Relaxed surfaces of Cu7IrNi14Co18 (R3m)

Miller indices refer to the conventional cell with roughly a = 5.0 Å, c = 60.9 Å. A slab's termination, or an adsorbate's site, needn't be the most stable one. Unless it was free, the lattice is the bulk crystal's, which may come from another functional.

A (0001) slab (18 Co, 7 Cu, 1 Ir and 14 Ni atoms, net moment 40.9 μB), relaxed in RPBE with the first 24 atoms held:
40
Lattice="5.0741 0 0 -2.5371 4.3943 0 0 0 32.7687" pbc="T T F"
Co 0 1.456 11.35
Ni 2.537 1.465 11.349
Co -1.276 3.666 11.35
Co 1.276 3.666 11.35
Co 1.26 0.727 13.359
Co 3.814 0.727 13.359
Ni 0 2.93 13.363
Co 2.537 2.94 13.359
Co 0 1.451 15.395
Ni 2.537 1.465 15.389
Co -1.28 3.669 15.395
Co 1.28 3.669 15.395
Co 1.257 0.726 17.415
Co 3.817 0.726 17.415
Ni 0 2.93 17.423
Co 2.537 2.943 17.415
Ni 2.537 1.465 19.447
Co 0 1.45 19.451
Co -1.281 3.669 19.451
Co 1.281 3.669 19.451
Ni 0 2.93 21.447
Co 1.266 0.731 21.465
Co 3.808 0.731 21.465
Co 2.537 2.933 21.465
Cu 2.537 0.008 7.118
Cu 1.276 2.193 7.118
Cu 3.798 2.193 7.118
Ir 0 0 7.28
Ni 1.269 0.732 9.325
Ni 3.805 0.732 9.325
Ni 0 2.93 9.304
Ni 2.537 2.929 9.325
Ni 0 1.464 23.484
Ni 2.537 1.465 23.487
Ni -1.269 3.662 23.484
Ni 1.269 3.662 23.484
Cu 0 0 25.57
Cu 2.537 0 25.587
Cu -1.268 2.197 25.587
Cu 1.268 2.197 25.587

A (0001) slab with C added as an adsorbate (1 C, 18 Co, 7 Cu, 1 Ir and 14 Ni atoms, net moment 39.9 μB), relaxed in RPBE with the first 32 atoms held:
41
Lattice="5.0741 0 0 -2.5371 4.3943 0 0 0 32.7687" pbc="T T F"
Cu 0 0 5.948
Cu 2.537 0 5.932
Cu -1.268 2.197 5.932
Cu 1.268 2.197 5.932
Ni 0 1.464 8.035
Ni 2.537 1.465 8.032
Ni -1.269 3.662 8.035
Ni 1.269 3.662 8.035
Co 1.266 0.731 10.054
Co 3.808 0.731 10.054
Ni 0 2.93 10.071
Co 2.537 2.933 10.054
Co 0 1.45 12.067
Ni 2.537 1.465 12.072
Co -1.281 3.669 12.067
Co 1.281 3.669 12.067
Co 1.257 0.726 14.103
Co 3.817 0.726 14.103
Ni 0 2.93 14.096
Co 2.537 2.943 14.103
Co 0 1.451 16.123
Ni 2.537 1.465 16.129
Co -1.28 3.669 16.123
Co 1.28 3.669 16.123
Co 1.26 0.727 18.16
Co 3.814 0.727 18.16
Ni 0 2.93 18.155
Co 2.537 2.94 18.16
Co 0 1.456 20.169
Ni 2.537 1.465 20.17
Co -1.276 3.666 20.169
Co 1.276 3.666 20.169
Ni 1.285 0.742 22.221
Ni 3.803 0.714 22.184
Ni -0.005 2.926 22.213
Ni 2.52 2.937 22.184
Cu 3.69 2.13 24.278
Ir 2.404 4.317 24.327
Cu 1.117 2.086 24.545
Cu -0.172 4.319 24.545
C 1.375 3.724 25.657

A (0001) slab with C added as an adsorbate (1 C, 18 Co, 7 Cu, 1 Ir and 14 Ni atoms, net moment 39.9 μB), relaxed in RPBE with the first 32 atoms held:
41
Lattice="5.0741 0 0 -2.5371 4.3943 0 0 0 32.7687" pbc="T T F"
Cu 0 0 5.948
Cu 2.537 0 5.932
Cu -1.268 2.197 5.932
Cu 1.268 2.197 5.932
Ni 0 1.464 8.035
Ni 2.537 1.465 8.032
Ni -1.269 3.662 8.035
Ni 1.269 3.662 8.035
Co 1.266 0.731 10.054
Co 3.808 0.731 10.054
Ni 0 2.93 10.071
Co 2.537 2.933 10.054
Co 0 1.45 12.067
Ni 2.537 1.465 12.072
Co -1.281 3.669 12.067
Co 1.281 3.669 12.067
Co 1.257 0.726 14.103
Co 3.817 0.726 14.103
Ni 0 2.93 14.096
Co 2.537 2.943 14.103
Co 0 1.451 16.123
Ni 2.537 1.465 16.129
Co -1.28 3.669 16.123
Co 1.28 3.669 16.123
Co 1.26 0.727 18.16
Co 3.814 0.727 18.16
Ni 0 2.93 18.155
Co 2.537 2.94 18.16
Co 0 1.456 20.169
Ni 2.537 1.465 20.17
Co -1.276 3.666 20.169
Co 1.276 3.666 20.169
Ni 1.271 0.746 22.189
Ni 3.812 0.729 22.184
Ni -0.026 2.945 22.246
Ni 2.527 2.92 22.189
Cu 1.324 2.165 24.305
Ir -2.473 4.357 24.309
Cu -1.241 2.199 24.529
Cu 0.012 4.37 24.529
C 4.102 0.561 25.63
